Relaxed structures: P4/mbm Hf3Si2(100) on Pnma LaAsTe(001)

5 cells of Hf3Si2(100) on 4 of LaAsTe(001), with [01-1] along [100]; the film is strained by +4.3% and −0.5% in the plane and −0.7% along its normal. The learned potential PET-MAD placed the film on the substrate, for up to three pairs of terminations. DFT then relaxed up to 6 Å on each side of the interface, with the rest of the substrate held and the rest of the film rigid, and the same atoms of each slab alone.

The interface (40 As, 60 Hf, 40 La, 40 Si and 40 Te atoms), relaxed in r2SCAN+rVV10:
220
Lattice="0 7.8981 0 -16.7335 0 0 0 0 51.84" pbc="T T F"
Te -15.685 3.256 6.586
Te -11.502 3.256 6.586
Te -7.319 3.256 6.586
Te -3.135 3.256 6.586
La -13.588 5.448 7.174
La -9.404 5.448 7.174
La -5.221 5.448 7.174
La -1.038 5.448 7.174
As -13.598 0.599 7.808
As -9.415 0.599 7.808
As -5.231 0.599 7.808
As -1.048 0.599 7.808
As -15.686 7.234 8.721
As -11.503 7.234 8.721
As -7.319 7.234 8.721
As -3.136 7.234 8.721
La -15.687 2.127 9.871
La -11.504 2.127 9.871
La -7.321 2.127 9.871
La -3.137 2.127 9.871
Te -13.595 4.531 10.117
Te -9.412 4.531 10.117
Te -5.228 4.531 10.117
Te -1.045 4.531 10.117
La -15.688 6.134 11.934
La -11.504 6.134 11.934
La -7.321 6.134 11.934
La -3.138 6.134 11.934
Te -13.596 0.729 11.987
Te -9.413 0.729 11.987
Te -5.229 0.729 11.987
Te -1.046 0.729 11.987
As -15.688 3.251 13.149
As -11.504 3.251 13.149
As -7.321 3.251 13.149
As -3.138 3.251 13.149
As -13.596 4.647 13.948
As -9.413 4.647 13.948
As -5.229 4.647 13.948
As -1.046 4.647 13.948
Te -15.688 7.169 15.11
Te -11.504 7.169 15.11
Te -7.321 7.169 15.11
Te -3.138 7.169 15.11
La -13.596 1.764 15.163
La -9.413 1.764 15.163
La -5.229 1.764 15.163
La -1.046 1.764 15.163
La -13.596 5.713 17.114
La -9.413 5.713 17.114
La -5.229 5.713 17.114
La -1.046 5.713 17.114
Te -15.688 3.22 17.167
Te -11.504 3.22 17.167
Te -7.321 3.22 17.167
Te -3.138 3.22 17.167
As -13.596 0.698 18.329
As -9.413 0.698 18.329
As -5.229 0.698 18.329
As -1.046 0.698 18.329
As -15.688 7.2 19.128
As -11.504 7.2 19.128
As -7.321 7.2 19.128
As -3.138 7.2 19.128
La -15.688 2.185 20.343
La -11.504 2.185 20.343
La -7.321 2.185 20.343
La -3.138 2.185 20.343
Te -13.596 4.678 20.29
Te -9.413 4.678 20.29
Te -5.229 4.678 20.29
Te -1.046 4.678 20.29
Te -13.596 0.729 22.347
Te -9.413 0.729 22.347
Te -5.229 0.729 22.347
Te -1.046 0.729 22.347
La -15.688 6.134 22.294
La -11.504 6.134 22.294
La -7.321 6.134 22.294
La -3.138 6.134 22.294
As -15.688 3.251 23.509
As -11.504 3.251 23.509
As -7.321 3.251 23.509
As -3.138 3.251 23.509
As -13.596 4.647 24.308
As -9.413 4.647 24.308
As -5.229 4.647 24.308
As -1.046 4.647 24.308
La -13.596 1.764 25.523
La -9.413 1.764 25.523
La -5.229 1.764 25.523
La -1.046 1.764 25.523
Te -15.688 7.169 25.47
Te -11.504 7.169 25.47
Te -7.321 7.169 25.47
Te -3.138 7.169 25.47
La -1.001 5.513 27.332
La -13.639 5.625 27.414
La -5.075 5.634 27.449
Te -3.174 3.049 27.523
Te -11.456 3.292 27.538
Te -7.361 3.364 27.488
Te -15.662 3.106 27.553
La -9.523 5.885 27.555
As -1.053 0.4 28.573
As -13.794 0.519 28.619
As -2.847 6.733 29.3
As -15.822 6.906 29.412
As -9.492 0.424 29.545
As -11.769 7.214 29.525
La -3.26 1.418 30.442
Te -4.857 4.406 30.464
La -11.884 2.151 30.626
La -8.029 3.588 30.61
Te -0.86 4.046 30.668
Te -13.999 4.699 30.747
La -15.65 1.63 30.759
As -6.476 0.889 30.952
Te -10.717 5.035 31.326
As -7.733 6.409 31.592
Hf -9.007 0.859 32.329
Hf -16.038 5.888 32.293
Hf -12.589 7.097 32.255
Hf -2.832 4.368 32.528
Hf -5.627 2.707 32.596
Si -13.618 1.67 33.1
Si -0.454 0.327 33.184
Si -10.235 3.187 33.207
Si -6.993 4.987 33.358
Si -3.665 6.75 33.358
Hf -13.054 4.334 33.546
Hf -6.261 7.649 33.634
Hf -16.666 2.964 33.695
Hf -9.625 6.003 33.73
Hf -3.056 1.419 33.816
Hf -11.354 1.176 34.566
Hf -14.774 7.633 34.597
Hf -8.016 2.903 34.699
Hf -1.352 6.127 34.72
Hf -4.71 4.582 34.815
Si -15.419 4.994 34.896
Si -12.086 6.469 34.921
Si -8.647 0.241 34.995
Si -5.394 1.859 35.099
Si -2.105 3.508 35.058
Hf -14.2 2.582 35.778
Hf -10.85 4.118 35.818
Hf -0.793 1.07 35.871
Hf -7.442 5.79 35.907
Hf -4.109 7.412 35.946
Si -12.928 0.209 36.676
Si -9.599 1.788 36.712
Si -16.258 6.56 36.709
Si -6.259 3.4 36.776
Si -2.878 5.014 36.779
Hf -13.6 5.437 37.018
Hf -10.244 7.011 37.015
Hf -6.908 0.741 37.097
Hf -3.566 2.351 37.129
Hf -0.187 3.906 37.05
Hf -15.271 0.735 38.135
Hf -11.925 2.315 38.135
Hf -8.578 3.895 38.135
Hf -5.231 5.474 38.135
Hf -1.885 7.054 38.135
Si -4.557 0.235 38.484
Si -1.211 1.815 38.484
Si -14.598 3.394 38.484
Si -11.251 4.974 38.484
Si -7.904 6.554 38.484
Hf -9.149 1.035 39.342
Hf -5.802 2.615 39.342
Hf -2.455 4.194 39.342
Hf -15.842 5.774 39.342
Hf -12.495 7.354 39.342
Si -0.359 0.253 40.2
Si -13.746 1.832 40.2
Si -10.399 3.412 40.2
Si -7.052 4.991 40.2
Si -3.705 6.571 40.2
Hf -3.039 1.354 40.535
Hf -16.425 2.934 40.535
Hf -13.079 4.513 40.535
Hf -9.732 6.093 40.535
Hf -6.385 7.673 40.535
Hf -11.398 1.327 41.606
Hf -8.051 2.906 41.606
Hf -4.704 4.486 41.606
Hf -1.358 6.066 41.606
Hf -14.745 7.645 41.606
Si -8.72 0.259 41.97
Si -5.373 1.838 41.97
Si -2.026 3.418 41.97
Si -15.413 4.997 41.97
Si -12.066 6.577 41.97
Hf -0.789 1.035 42.744
Hf -14.176 2.614 42.744
Hf -10.829 4.194 42.744
Hf -7.483 5.774 42.744
Hf -4.136 7.353 42.744
Si -12.947 0.225 43.717
Si -9.601 1.804 43.717
Si -6.254 3.384 43.717
Si -2.907 4.964 43.717
Si -16.294 6.543 43.717
Hf -6.868 0.695 44.023
Hf -3.521 2.274 44.023
Hf -0.175 3.854 44.023
Hf -13.562 5.433 44.023
Hf -10.215 7.013 44.023
Hf -15.362 0.844 44.913
Hf -12.015 2.424 44.913
Hf -8.669 4.003 44.913
Hf -5.322 5.583 44.913
Hf -1.975 7.162 44.913
Si -4.492 0.145 45.323
Si -1.145 1.724 45.323
Si -14.532 3.304 45.323
Si -11.185 4.884 45.323
Si -7.839 6.463 45.323

The strained slab of P4/mbm Hf3Si2(100) alone (60 Hf and 40 Si atoms), relaxed in r2SCAN+rVV10:
100
Lattice="0 7.8981 0 -16.7335 0 0 0 0 25.92" pbc="T T F"
Hf -9.097 1.076 6.551
Hf -5.75 2.655 6.551
Hf -2.404 4.235 6.551
Hf -15.79 5.814 6.551
Hf -12.444 7.394 6.551
Si -0.347 0.258 7.254
Si -13.733 1.838 7.254
Si -10.387 3.417 7.254
Si -7.04 4.997 7.254
Si -3.693 6.576 7.254
Hf -3.04 1.333 7.639
Hf -16.426 2.913 7.639
Hf -13.08 4.493 7.639
Hf -9.733 6.072 7.639
Hf -6.386 7.652 7.639
Hf -11.36 1.335 8.703
Hf -8.014 2.914 8.703
Hf -4.667 4.494 8.703
Hf -1.32 6.074 8.703
Hf -14.707 7.653 8.703
Si -8.711 0.258 9.033
Si -5.365 1.838 9.033
Si -2.018 3.417 9.033
Si -15.405 4.997 9.033
Si -12.058 6.577 9.033
Hf -0.787 1.042 9.89
Hf -14.174 2.622 9.89
Hf -10.827 4.201 9.89
Hf -7.48 5.781 9.89
Hf -4.133 7.361 9.89
Si -12.918 0.244 10.765
Si -9.571 1.824 10.765
Si -6.225 3.403 10.765
Si -2.878 4.983 10.765
Si -16.265 6.563 10.765
Hf -6.884 0.733 11.095
Hf -3.537 2.313 11.095
Hf -0.19 3.892 11.095
Hf -13.577 5.472 11.095
Hf -10.23 7.052 11.095
Hf -15.259 0.74 12.165
Hf -11.912 2.32 12.165
Hf -8.566 3.899 12.165
Hf -5.219 5.479 12.165
Hf -1.872 7.058 12.165
Si -4.545 0.24 12.514
Si -1.199 1.819 12.514
Si -14.585 3.399 12.514
Si -11.239 4.979 12.514
Si -7.892 6.558 12.514
Hf -9.137 1.039 13.372
Hf -5.79 2.619 13.372
Hf -2.443 4.199 13.372
Hf -15.83 5.778 13.372
Hf -12.483 7.358 13.372
Si -0.347 0.257 14.23
Si -13.733 1.837 14.23
Si -10.387 3.416 14.23
Si -7.04 4.996 14.23
Si -3.693 6.575 14.23
Hf -3.026 1.359 14.565
Hf -16.413 2.938 14.565
Hf -13.067 4.518 14.565
Hf -9.72 6.097 14.565
Hf -6.373 7.677 14.565
Hf -11.386 1.331 15.636
Hf -8.039 2.911 15.636
Hf -4.692 4.49 15.636
Hf -1.345 6.07 15.636
Hf -14.732 7.65 15.636
Si -8.707 0.263 16
Si -5.361 1.843 16
Si -2.014 3.422 16
Si -15.401 5.002 16
Si -12.054 6.582 16
Hf -0.777 1.039 16.774
Hf -14.164 2.619 16.774
Hf -10.817 4.199 16.774
Hf -7.471 5.778 16.774
Hf -4.124 7.358 16.774
Si -12.935 0.229 17.747
Si -9.588 1.809 17.747
Si -6.242 3.388 17.747
Si -2.895 4.968 17.747
Si -16.282 6.548 17.747
Hf -6.856 0.699 18.052
Hf -3.509 2.279 18.052
Hf -0.163 3.858 18.052
Hf -13.549 5.438 18.052
Hf -10.203 7.017 18.052
Hf -15.35 0.849 18.943
Hf -12.003 2.428 18.943
Hf -8.656 4.008 18.943
Hf -5.31 5.587 18.943
Hf -1.963 7.167 18.943
Si -4.48 0.149 19.353
Si -1.133 1.729 19.353
Si -14.52 3.308 19.353
Si -11.173 4.888 19.353
Si -7.826 6.468 19.353

The interface (40 As, 60 Hf, 40 La, 40 Si and 40 Te atoms), relaxed in r2SCAN+rVV10:
220
Lattice="0 7.8981 0 -16.7335 0 0 0 0 51.84" pbc="T T F"
Te -15.685 3.256 6.647
Te -11.502 3.256 6.647
Te -7.319 3.256 6.647
Te -3.135 3.256 6.647
La -13.588 5.448 7.234
La -9.404 5.448 7.234
La -5.221 5.448 7.234
La -1.038 5.448 7.234
As -13.598 0.599 7.869
As -9.415 0.599 7.869
As -5.231 0.599 7.869
As -1.048 0.599 7.869
As -15.686 7.234 8.781
As -11.503 7.234 8.781
As -7.319 7.234 8.781
As -3.136 7.234 8.781
La -15.687 2.127 9.931
La -11.504 2.127 9.931
La -7.321 2.127 9.931
La -3.137 2.127 9.931
Te -13.595 4.531 10.177
Te -9.412 4.531 10.177
Te -5.228 4.531 10.177
Te -1.045 4.531 10.177
Te -13.596 0.729 12.048
Te -9.413 0.729 12.048
Te -5.229 0.729 12.048
Te -1.046 0.729 12.048
La -15.688 6.134 11.994
La -11.504 6.134 11.994
La -7.321 6.134 11.994
La -3.138 6.134 11.994
As -15.688 3.251 13.21
As -11.504 3.251 13.21
As -7.321 3.251 13.21
As -3.138 3.251 13.21
As -13.596 4.647 14.009
As -9.413 4.647 14.009
As -5.229 4.647 14.009
As -1.046 4.647 14.009
La -13.596 1.764 15.224
La -9.413 1.764 15.224
La -5.229 1.764 15.224
La -1.046 1.764 15.224
Te -15.688 7.169 15.17
Te -11.504 7.169 15.17
Te -7.321 7.169 15.17
Te -3.138 7.169 15.17
Te -15.688 3.22 17.228
Te -11.504 3.22 17.228
Te -7.321 3.22 17.228
Te -3.138 3.22 17.228
La -13.596 5.713 17.174
La -9.413 5.713 17.174
La -5.229 5.713 17.174
La -1.046 5.713 17.174
As -13.596 0.698 18.39
As -9.413 0.698 18.39
As -5.229 0.698 18.39
As -1.046 0.698 18.39
As -15.688 7.2 19.189
As -11.504 7.2 19.189
As -7.321 7.2 19.189
As -3.138 7.2 19.189
La -15.688 2.185 20.404
La -11.504 2.185 20.404
La -7.321 2.185 20.404
La -3.138 2.185 20.404
Te -13.596 4.678 20.35
Te -9.413 4.678 20.35
Te -5.229 4.678 20.35
Te -1.046 4.678 20.35
Te -13.596 0.729 22.408
Te -9.413 0.729 22.408
Te -5.229 0.729 22.408
Te -1.046 0.729 22.408
La -15.688 6.134 22.354
La -11.504 6.134 22.354
La -7.321 6.134 22.354
La -3.138 6.134 22.354
As -15.688 3.251 23.57
As -11.504 3.251 23.57
As -7.321 3.251 23.57
As -3.138 3.251 23.57
As -13.596 4.647 24.369
As -9.413 4.647 24.369
As -5.229 4.647 24.369
As -1.046 4.647 24.369
Te -15.688 7.169 25.53
Te -11.504 7.169 25.53
Te -7.321 7.169 25.53
Te -3.138 7.169 25.53
La -13.596 1.764 25.584
La -9.413 1.764 25.584
La -5.229 1.764 25.584
La -1.046 1.764 25.584
Te -3.2 3.357 27.409
Te -7.324 3.508 27.403
La -13.641 5.54 27.385
La -1.031 5.64 27.431
Te -15.701 3.135 27.633
Te -11.438 3.208 27.567
La -5.232 5.834 27.654
La -9.498 5.871 27.725
As -13.704 0.305 28.706
As -1.007 0.462 28.656
As -8.798 0.677 28.986
As -5.182 0.502 29.296
As -15.754 6.932 29.434
As -12.096 6.596 29.689
As -2.933 7.157 29.84
As -7.236 7.071 30.018
La -11.257 1.413 30.315
La -3.023 2.25 30.303
La -7.111 2.715 30.476
La -15.702 1.644 30.626
Te -0.723 4.389 30.849
Te -9.591 4.82 31.011
Te -4.958 5.079 31.04
Te -13.269 3.623 31.096
Hf -12.045 5.843 32.51
Hf -8.615 7.225 32.526
Hf -5.27 0.667 32.614
Hf -15.341 4.175 32.895
Hf -1.762 2.455 33.006
Si -4.428 3.239 32.964
Si -14.591 6.779 33.032
Si -11.146 0.436 33.086
Si -7.867 1.845 33.097
Si -1.235 5.146 33.292
Hf -2.453 7.467 33.724
Hf -12.503 2.722 33.806
Hf -9.128 4.22 33.776
Hf -5.86 5.726 33.756
Hf -15.874 1.194 33.905
Si -10.364 6.64 34.641
Si -7.016 0.243 34.657
Si -3.71 1.771 34.734
Si -13.672 5.157 34.713
Si -0.292 3.538 34.858
Hf -6.313 2.909 35.03
Hf -9.655 1.378 35.108
Hf -3.108 4.493 35.099
Hf -16.323 6.216 35.143
Hf -13.004 7.771 35.075
Hf -1.347 1.395 36.101
Hf -14.665 3.025 36.107
Hf -11.336 4.563 36.068
Hf -8.038 6.11 36.066
Hf -4.693 7.631 36.077
Si -8.679 3.478 36.445
Si -5.407 5.03 36.441
Si -2.037 6.651 36.411
Si -15.352 0.378 36.479
Si -12.023 1.931 36.45
Hf -7.445 1.09 37.303
Hf -4.158 2.652 37.317
Hf -0.783 4.291 37.345
Hf -14.098 5.873 37.324
Hf -10.799 7.416 37.298
Si -2.863 0.31 38.163
Si -16.25 1.889 38.163
Si -12.903 3.469 38.163
Si -9.557 5.049 38.163
Si -6.21 6.628 38.163
Hf -13.578 0.809 38.511
Hf -10.232 2.388 38.511
Hf -6.885 3.968 38.511
Hf -3.538 5.548 38.511
Hf -0.192 7.127 38.511
Hf -5.212 0.81 39.566
Hf -1.865 2.389 39.566
Hf -15.252 3.969 39.566
Hf -11.905 5.548 39.566
Hf -8.558 7.128 39.566
Si -11.231 0.309 39.915
Si -7.885 1.889 39.915
Si -4.538 3.469 39.915
Si -1.191 5.048 39.915
Si -14.578 6.628 39.915
Hf -15.824 1.111 40.745
Hf -12.477 2.691 40.745
Hf -9.131 4.27 40.745
Hf -5.784 5.85 40.745
Hf -2.437 7.43 40.745
Si -7.031 0.335 41.628
Si -3.684 1.914 41.628
Si -0.338 3.494 41.628
Si -13.725 5.074 41.628
Si -10.378 6.653 41.628
Hf -9.692 1.385 41.988
Hf -6.346 2.964 41.988
Hf -2.999 4.544 41.988
Hf -16.386 6.123 41.988
Hf -13.039 7.703 41.988
Hf -1.308 1.386 42.983
Hf -14.694 2.966 42.983
Hf -11.348 4.545 42.983
Hf -8.001 6.125 42.983
Hf -4.654 7.705 42.983
Si -15.39 0.311 43.323
Si -12.043 1.891 43.323
Si -8.696 3.471 43.323
Si -5.35 5.05 43.323
Si -2.003 6.63 43.323
Hf -7.492 1.098 44.281
Hf -4.145 2.678 44.281
Hf -0.798 4.258 44.281
Hf -14.185 5.837 44.281
Hf -10.839 7.417 44.281
Si -2.779 0.259 45.026
Si -16.166 1.839 45.026
Si -12.819 3.419 45.026
Si -9.473 4.998 45.026
Si -6.126 6.578 45.026
Hf -13.599 0.829 45.255
Hf -10.253 2.409 45.255
Hf -6.906 3.988 45.255
Hf -3.559 5.568 45.255
Hf -0.212 7.147 45.255

The strained slab of P4/mbm Hf3Si2(100) alone (60 Hf and 40 Si atoms), relaxed in r2SCAN+rVV10:
100
Lattice="0 7.8981 0 -16.7335 0 0 0 0 25.6" pbc="T T F"
Hf -5.265 0.84 6.548
Hf -15.304 4.003 6.548
Hf -8.609 7.153 6.55
Hf -1.914 2.404 6.552
Hf -11.956 5.567 6.552
Si -11.169 0.233 6.783
Si -7.825 1.821 6.781
Si -4.47 3.399 6.784
Si -1.134 4.972 6.781
Si -14.512 6.564 6.783
Hf -15.838 1.109 7.567
Hf -12.556 2.662 7.564
Hf -9.17 4.257 7.566
Hf -5.822 5.839 7.566
Hf -2.516 7.4 7.565
Si -7.037 0.304 8.5
Si -3.689 1.88 8.501
Si -0.341 3.461 8.499
Si -13.732 5.043 8.501
Si -10.38 6.618 8.5
Hf -9.709 1.403 8.812
Hf -6.358 2.983 8.813
Hf -3.012 4.559 8.819
Hf -16.402 6.144 8.809
Hf -13.049 7.718 8.819
Hf -1.342 1.374 9.853
Hf -14.732 2.959 9.862
Hf -11.384 4.534 9.855
Hf -8.036 6.116 9.857
Hf -4.692 7.696 9.86
Si -15.414 0.324 10.204
Si -12.068 1.904 10.205
Si -8.72 3.484 10.202
Si -5.374 5.063 10.205
Si -2.027 6.644 10.202
Hf -7.483 1.109 11.08
Hf -4.135 2.687 11.082
Hf -0.788 4.267 11.08
Hf -14.176 5.847 11.081
Hf -10.827 7.426 11.081
Si -2.885 0.305 11.926
Si -16.272 1.885 11.926
Si -12.925 3.464 11.926
Si -9.578 5.044 11.926
Si -6.231 6.624 11.926
Hf -13.6 0.804 12.274
Hf -10.253 2.384 12.274
Hf -6.907 3.963 12.274
Hf -3.56 5.543 12.274
Hf -0.213 7.123 12.274
Hf -5.233 0.805 13.329
Hf -1.887 2.385 13.329
Hf -15.273 3.964 13.329
Hf -11.927 5.544 13.329
Hf -8.58 7.123 13.329
Si -11.253 0.305 13.678
Si -7.906 1.884 13.678
Si -4.559 3.464 13.678
Si -1.213 5.043 13.678
Si -14.599 6.623 13.678
Hf -15.846 1.107 14.508
Hf -12.499 2.686 14.508
Hf -9.152 4.266 14.508
Hf -5.805 5.845 14.508
Hf -2.459 7.425 14.508
Si -7.053 0.33 15.391
Si -3.706 1.91 15.391
Si -0.359 3.489 15.391
Si -13.746 5.069 15.391
Si -10.399 6.648 15.391
Hf -9.714 1.38 15.751
Hf -6.367 2.959 15.751
Hf -3.021 4.539 15.751
Hf -16.407 6.119 15.751
Hf -13.061 7.698 15.751
Hf -1.329 1.381 16.746
Hf -14.716 2.961 16.746
Hf -11.369 4.541 16.746
Hf -8.023 6.12 16.746
Hf -4.676 7.7 16.746
Si -15.411 0.307 17.086
Si -12.065 1.887 17.086
Si -8.718 3.466 17.086
Si -5.371 5.046 17.086
Si -2.024 6.625 17.086
Hf -7.513 1.094 18.044
Hf -4.167 2.673 18.044
Hf -0.82 4.253 18.044
Hf -14.207 5.833 18.044
Hf -10.86 7.412 18.044
Si -2.801 0.255 18.789
Si -16.187 1.834 18.789
Si -12.841 3.414 18.789
Si -9.494 4.994 18.789
Si -6.147 6.573 18.789
Hf -13.621 0.824 19.018
Hf -10.274 2.404 19.018
Hf -6.927 3.983 19.018
Hf -3.581 5.563 19.018
Hf -0.234 7.143 19.018

The interface (40 As, 60 Hf, 40 La, 40 Si and 40 Te atoms), relaxed in r2SCAN+rVV10:
220
Lattice="0 7.8981 0 -16.7335 0 0 0 0 53.76" pbc="T T F"
Te -15.685 3.256 7.43
Te -11.502 3.256 7.43
Te -7.319 3.256 7.43
Te -3.135 3.256 7.43
La -13.588 5.448 8.017
La -9.404 5.448 8.017
La -5.221 5.448 8.017
La -1.038 5.448 8.017
As -13.598 0.599 8.652
As -9.415 0.599 8.652
As -5.231 0.599 8.652
As -1.048 0.599 8.652
As -15.686 7.234 9.564
As -11.503 7.234 9.564
As -7.319 7.234 9.564
As -3.136 7.234 9.564
La -15.687 2.127 10.714
La -11.504 2.127 10.714
La -7.321 2.127 10.714
La -3.137 2.127 10.714
Te -13.595 4.531 10.96
Te -9.412 4.531 10.96
Te -5.228 4.531 10.96
Te -1.045 4.531 10.96
Te -13.596 0.729 12.83
Te -9.413 0.729 12.83
Te -5.229 0.729 12.83
Te -1.046 0.729 12.83
La -15.688 6.134 12.777
La -11.504 6.134 12.777
La -7.321 6.134 12.777
La -3.138 6.134 12.777
As -15.688 3.251 13.992
As -11.504 3.251 13.992
As -7.321 3.251 13.992
As -3.138 3.251 13.992
As -13.596 4.647 14.791
As -9.413 4.647 14.791
As -5.229 4.647 14.791
As -1.046 4.647 14.791
La -13.596 1.764 16.006
La -9.413 1.764 16.006
La -5.229 1.764 16.006
La -1.046 1.764 16.006
Te -15.688 7.169 15.953
Te -11.504 7.169 15.953
Te -7.321 7.169 15.953
Te -3.138 7.169 15.953
Te -15.688 3.22 18.011
Te -11.504 3.22 18.011
Te -7.321 3.22 18.011
Te -3.138 3.22 18.011
La -13.596 5.713 17.957
La -9.413 5.713 17.957
La -5.229 5.713 17.957
La -1.046 5.713 17.957
As -13.596 0.698 19.172
As -9.413 0.698 19.172
As -5.229 0.698 19.172
As -1.046 0.698 19.172
As -15.688 7.2 19.971
As -11.504 7.2 19.971
As -7.321 7.2 19.971
As -3.138 7.2 19.971
Te -13.596 4.678 21.133
Te -9.413 4.678 21.133
Te -5.229 4.678 21.133
Te -1.046 4.678 21.133
La -15.688 2.185 21.187
La -11.504 2.185 21.187
La -7.321 2.185 21.187
La -3.138 2.185 21.187
La -15.688 6.134 23.137
La -11.504 6.134 23.137
La -7.321 6.134 23.137
La -3.138 6.134 23.137
Te -13.596 0.729 23.191
Te -9.413 0.729 23.191
Te -5.229 0.729 23.191
Te -1.046 0.729 23.191
As -15.688 3.251 24.352
As -11.504 3.251 24.352
As -7.321 3.251 24.352
As -3.138 3.251 24.352
As -13.596 4.647 25.151
As -9.413 4.647 25.151
As -5.229 4.647 25.151
As -1.046 4.647 25.151
Te -15.688 7.169 26.313
Te -11.504 7.169 26.313
Te -7.321 7.169 26.313
Te -3.138 7.169 26.313
La -13.596 1.764 26.367
La -9.413 1.764 26.367
La -5.229 1.764 26.367
La -1.046 1.764 26.367
Te -3.113 3.446 28.132
Te -15.699 3.457 28.1
La -9.402 5.653 28.244
Te -11.528 3.267 28.297
La -5.275 5.728 28.307
Te -7.344 3.173 28.412
La -13.552 5.745 28.361
La -1.045 5.829 28.422
As -9.427 0.531 29.511
As -13.486 0.552 29.614
As -5.331 0.558 29.585
As -1.042 0.53 29.754
As -7.383 7.099 30.271
As -11.404 7.077 30.418
As -3.23 7.244 30.537
As -15.469 7.303 30.642
La -3.207 2.294 30.974
La -15.579 2.447 31.03
La -11.441 2.133 31.354
Te -5.715 4.318 31.536
Te -9.495 4.586 31.456
La -7.519 1.726 31.711
Te -0.857 4.992 31.912
Te -13.409 4.626 31.993
Hf -11.378 6.171 33.453
Si -8.885 7.291 33.545
Si -12.54 0.644 33.616
Si -2.385 3.703 33.581
Si -5.493 5.65 33.699
Hf -15.021 7.471 33.708
Si -15.852 2.08 33.774
Hf -8.124 4.679 33.916
Hf -1.617 1.217 34.072
Hf -4.892 2.977 34.097
Hf -13.414 2.884 34.766
Hf -10.115 1.287 34.915
Hf -16.676 4.374 34.891
Hf -3.226 6.036 34.959
Hf -6.638 7.638 34.954
Si -7.338 2.414 35.127
Si -10.664 4.024 35.15
Si -3.945 0.805 35.291
Si -14.045 5.512 35.261
Si -0.538 7.041 35.282
Hf -9.477 6.373 36.069
Hf -12.817 7.864 36.135
Hf -16.104 1.498 36.228
Hf -2.665 3.17 36.169
Hf -6.08 4.757 36.153
Si -8.209 0.837 36.946
Si -11.569 2.41 36.914
Si -14.883 3.944 36.952
Si -1.463 5.532 36.981
Si -4.816 7.122 36.976
Hf -2.137 0.274 37.328
Hf -5.517 1.896 37.295
Hf -8.886 3.489 37.253
Hf -12.206 5.039 37.272
Hf -15.54 6.576 37.354
Hf -10.547 0.315 38.346
Hf -13.869 1.889 38.375
Hf -0.472 3.461 38.388
Hf -3.825 5.048 38.388
Hf -7.188 6.642 38.359
Si -16.552 0.8 38.727
Si -3.165 2.38 38.727
Si -6.512 3.96 38.727
Si -9.859 5.539 38.727
Si -13.206 7.119 38.727
Hf -4.41 0.001 39.585
Hf -7.757 1.58 39.585
Hf -11.104 3.16 39.585
Hf -14.45 4.739 39.585
Hf -1.063 6.319 39.585
Si -12.354 0.783 40.443
Si -15.7 2.363 40.443
Si -2.314 3.942 40.443
Si -5.66 5.522 40.443
Si -9.007 7.102 40.443
Hf -1.638 1.283 40.791
Hf -4.985 2.862 40.791
Hf -8.331 4.442 40.791
Hf -11.678 6.022 40.791
Hf -15.025 7.601 40.791
Hf -10.005 1.282 41.825
Hf -13.352 2.861 41.825
Hf -16.699 4.441 41.825
Hf -3.312 6.021 41.825
Hf -6.659 7.6 41.825
Si -3.986 0.783 42.175
Si -7.333 2.363 42.175
Si -10.68 3.942 42.175
Si -14.026 5.522 42.175
Si -0.64 7.101 42.175
Hf -12.773 0.011 43.047
Hf -16.12 1.591 43.047
Hf -2.733 3.171 43.047
Hf -6.08 4.75 43.047
Hf -9.427 6.33 43.047
Si -8.184 0.801 43.896
Si -11.531 2.381 43.896
Si -14.878 3.96 43.896
Si -1.491 5.54 43.896
Si -4.838 7.12 43.896
Hf -2.181 0.3 44.241
Hf -5.527 1.88 44.241
Hf -8.874 3.46 44.241
Hf -12.221 5.039 44.241
Hf -15.567 6.619 44.241
Hf -10.509 0.321 45.265
Hf -13.856 1.901 45.265
Hf -0.469 3.48 45.265
Hf -3.816 5.06 45.265
Hf -7.162 6.639 45.265
Si -16.53 0.831 45.651
Si -3.143 2.411 45.651
Si -6.49 3.99 45.651
Si -9.837 5.57 45.651
Si -13.183 7.15 45.651
Hf -4.408 0.071 46.39
Hf -7.754 1.65 46.39
Hf -11.101 3.23 46.39
Hf -14.448 4.809 46.39
Hf -1.061 6.389 46.39
